Relaxed point defects in Zn4Sn4O11 (P1)

Each is one defect in a periodic cell, named by the atoms that it adds and removes. Nearby atoms may have rearranged, and its site needn't be the most stable one. Unless it was free, the lattice is the bulk crystal's, which may come from another functional.

One O vacancy (O43Sn16Zn16), relaxed in r2SCAN:
75
Lattice="-0.2428 -10.5049 0.0145 5.1498 -5.0716 7.8478 -15.8401 5.086 -7.8566" pbc="T T T"
Sn -13.364 -5.155 -6.18
Sn -13.269 0.147 -6.11
Zn -13.281 -2.289 -4.431
O -12.659 -5.698 -4.336
O -12.492 -0.441 -4.291
Zn -10.588 0.197 -4.323
O -11.399 -3.093 -4.239
O -11.336 2.172 -4.165
Zn -13.515 -7.522 -4.115
Zn -10.76 -5.105 -4.076
O -9.633 -1.198 -3.122
O -9.714 -6.522 -2.988
Sn -8.043 -4.907 -2.357
Sn -5.377 -2.418 -2.353
Sn -8.026 0.257 -2.382
Sn -10.899 -2.47 -2.252
Sn -10.979 -7.794 -2.164
Sn -5.671 -7.718 -2.223
O -5.809 0.814 -1.995
O -11.337 -4.405 -1.909
O -7.313 -1.675 -1.878
O -7.414 -6.877 -1.768
O -6.028 -4.363 -1.846
O -11.293 0.817 -1.797
O -4.898 -7.163 -0.352
O -10.141 -1.951 -0.365
Zn -8.156 -2.517 -0.309
Zn -2.915 -2.458 -0.268
O -8.88 -9.703 -0.203
O -3.534 -9.714 -0.188
Zn -2.941 -7.769 -0.212
Zn -8.298 -7.744 -0.225
O -10.232 -7.147 -0.244
Zn -10.659 -5.148 -0.231
Zn -5.282 -5.079 -0.16
O -3.379 -4.408 -0.168
O -4.796 -1.872 -0.153
Zn -5.171 0.076 -0.241
Zn -10.766 -10.435 -0.079
O -8.766 -4.479 -0.142
O -6.48 -9.295 0.974
O -1.184 -9.266 1.025
O -1.917 -6.661 1.02
O -6.37 -4.041 1.124
O -7.245 -1.512 1.099
O -1.853 -1.488 1.059
O -7.373 -6.779 1.22
O -0.913 -4.132 1.159
Sn -2.895 -10.213 1.711
Sn -5.529 -7.648 1.673
Sn -2.753 -4.948 1.695
Sn -0.12 -2.377 1.719
Sn -0.264 -7.615 1.761
Sn -5.465 -2.325 1.758
O 0.568 -11.114 2.025
O -4.612 -5.869 2.005
O -4.726 -11.089 2.237
O -3.793 -8.491 2.38
O 1.449 -8.638 2.471
O 0.824 -5.989 2.483
O -3.768 -3.332 2.504
O 1.581 -3.31 2.518
O -2.066 -5.527 3.535
O -2.18 -10.777 3.559
Zn -0.263 -10.151 3.616
O -1.049 -8.219 3.562
O -0.895 -2.837 3.635
Zn -0.205 -4.783 3.678
Zn -3.107 -12.591 3.754
Zn -2.924 -7.397 3.795
O 0.765 -11.583 4.72
Sn 2.353 -10.045 5.468
Sn 2.57 -4.791 5.496
O 3.06 -12.047 5.995
O 3.114 -6.779 5.955
